Relaxed structures: F-43m CdSe(110) on Pm-3m BaSnO3(100)

2 cells of CdSe(110) on 3 of BaSnO3(100), with [1-10] along [010]; the film is strained by +1.2% and −4.6% in the plane and +1.2% along its normal. The learned potential PET-MAD placed the film on the substrate, for up to three pairs of terminations. DFT then relaxed up to 6 Å on each side of the interface, with the rest of the substrate held and the rest of the film rigid, and the same atoms of each slab alone.

The strained slab of F-43m CdSe(110) alone (22 Cd and 22 Se atoms), relaxed in r2SCAN+rVV10:
44
Lattice="4.1233 0 0 0 12.3698 0 0 0 35.84" pbc="T T F"
Se 2.069 1.331 6.79
Se 2.069 7.515 6.79
Cd 0.007 2.638 7.573
Cd 0.007 8.822 7.573
Cd 2.069 0.018 9.042
Cd 2.069 6.203 9.042
Se 0.006 4.578 9.257
Se 0.006 10.762 9.257
Se 2.066 1.436 11.321
Se 2.066 7.621 11.321
Cd 0.006 3.061 11.42
Cd 0.006 9.246 11.42
Cd 2.062 0.017 13.548
Se 0.001 4.581 13.547
Cd 2.062 6.202 13.548
Se 0.001 10.766 13.547
Se 2.062 1.488 15.733
Cd 0.001 3.109 15.734
Se 2.062 7.673 15.733
Cd 0.001 9.294 15.734
Cd 2.062 0.017 17.921
Se 0.001 4.581 17.92
Cd 2.062 6.202 17.921
Se 0.001 10.766 17.92
Se 2.062 1.488 20.106
Cd 0.001 3.109 20.107
Se 2.062 7.673 20.106
Cd 0.001 9.294 20.107
Cd 2.062 0.017 22.294
Se 0.001 4.581 22.293
Cd 2.062 6.202 22.294
Se 0.001 10.766 22.293
Cd 0.005 3.061 24.418
Cd 0.005 9.246 24.418
Se 2.066 1.436 24.52
Se 2.066 7.621 24.52
Se 0.006 4.577 26.583
Se 0.006 10.762 26.583
Cd 2.069 0.017 26.799
Cd 2.069 6.202 26.799
Cd 0.007 2.637 28.266
Cd 0.007 8.822 28.266
Se 2.069 1.33 29.05
Se 2.069 7.515 29.05

The interface (15 Ba, 22 Cd, 45 O, 22 Se and 15 Sn atoms), relaxed in r2SCAN+rVV10:
119
Lattice="4.1233 0 0 0 12.3698 0 0 0 57.6" pbc="T T F"
Sn 2.06 2.06 7.129
O 4.122 2.059 7.111
O 2.064 4.122 7.111
Sn 2.06 6.184 7.129
O 4.122 6.182 7.111
O 2.064 8.245 7.111
Sn 2.06 10.307 7.129
O 4.122 10.306 7.111
O 2.064 12.368 7.111
Ba 4.122 4.12 9.102
Ba 4.122 8.243 9.102
Ba 4.122 12.366 9.102
O 2.062 2.061 9.155
O 2.062 6.184 9.155
O 2.062 10.307 9.155
O 0.001 2.061 11.212
Sn 2.062 2.06 11.217
O 2.064 4.122 11.212
O 0.001 6.185 11.212
Sn 2.062 6.183 11.217
O 2.064 8.245 11.212
O 0.001 10.308 11.212
Sn 2.062 10.306 11.217
O 2.064 12.368 11.212
Ba 0 0 13.272
O 2.062 2.062 13.272
Ba 0 4.123 13.272
O 2.062 6.185 13.272
Ba 0 8.246 13.272
O 2.062 10.308 13.272
O 2.062 0 15.334
O 0 2.062 15.334
Sn 2.062 2.062 15.334
O 2.062 4.123 15.334
O 0 6.185 15.334
Sn 2.062 6.185 15.334
O 2.062 8.246 15.334
O 0 10.308 15.334
Sn 2.062 10.308 15.334
Ba 0 0 17.395
O 2.062 2.062 17.395
Ba 0 4.123 17.395
O 2.062 6.185 17.395
Ba 0 8.246 17.395
O 2.062 10.308 17.395
O 2.062 0 19.457
O 0 2.062 19.457
Sn 2.062 2.062 19.457
O 2.062 4.123 19.457
O 0 6.185 19.457
Sn 2.062 6.185 19.457
O 2.062 8.246 19.457
O 0 10.308 19.457
Sn 2.062 10.308 19.457
O 2.062 2.021 21.5
Ba 0 4.118 21.48
O 2.062 6.236 21.501
Ba 0 8.268 21.503
Ba 0 12.354 21.511
O 2.062 10.306 21.551
O 0.001 2.046 23.519
O 2.062 4.118 23.465
O 0.001 6.187 23.493
Sn 2.062 6.168 23.548
Sn 2.062 2.063 23.553
O 2.062 8.278 23.632
O 2.062 12.352 23.608
O 0.001 10.313 23.693
Sn 2.063 10.325 23.667
Ba 0 4.115 25.486
Ba 0.001 8.087 25.482
Ba 0.001 0.155 25.59
O 2.063 2.095 25.561
O 2.063 6.121 25.563
O 2.064 10.432 25.82
Cd 2.067 10.057 27.993
Se 0.008 2.41 28.416
Se 0.006 8.594 28.584
Cd 2.069 3.701 29.205
Se 2.074 11.648 30.343
Cd 0.012 0.863 30.595
Se 2.076 5.663 30.829
Cd 0.015 7.314 30.8
Cd 2.077 10.421 32.689
Se 0.018 2.404 32.765
Cd 2.08 4.029 32.902
Se 0.015 8.798 32.931
Cd 0.017 1.016 35.004
Se 2.079 5.58 35.004
Cd 0.017 7.201 35.004
Se 2.079 11.765 35.004
Se 0.017 2.488 37.19
Cd 2.079 4.108 37.191
Se 0.017 8.672 37.19
Cd 2.079 10.293 37.191
Cd 0.017 1.016 39.377
Se 2.079 5.58 39.376
Cd 0.017 7.201 39.377
Se 2.079 11.765 39.376
Se 0.017 2.488 41.563
Cd 2.079 4.108 41.564
Se 0.017 8.672 41.563
Cd 2.079 10.293 41.564
Se 2.079 5.58 43.749
Se 2.079 11.765 43.749
Cd 0.017 1.016 43.75
Cd 0.017 7.201 43.75
Cd 2.083 4.061 45.875
Cd 2.083 10.245 45.875
Se 0.021 2.435 45.977
Se 0.021 8.62 45.977
Se 2.084 5.576 48.04
Se 2.084 11.761 48.04
Cd 0.024 1.016 48.255
Cd 0.024 7.201 48.255
Cd 2.085 3.636 49.723
Cd 2.085 9.821 49.723
Se 0.024 2.329 50.507
Se 0.024 8.514 50.507
